Relaxed crystal structures

Tl3SbO4 (P63), relaxed in r2SCAN:
{"group": "P6_3", "cell": {"a": 9.19, "c": 5.34}, "sites": [["Tl", "6c", 0.3744, 0.2861, 0], ["Sb", "2b", "1/3", "2/3", 0.0098], ["O", "2b", "1/3", "2/3", 0.3664], ["O", "6c", 0.4792, 0.5913, 0.9023]]}
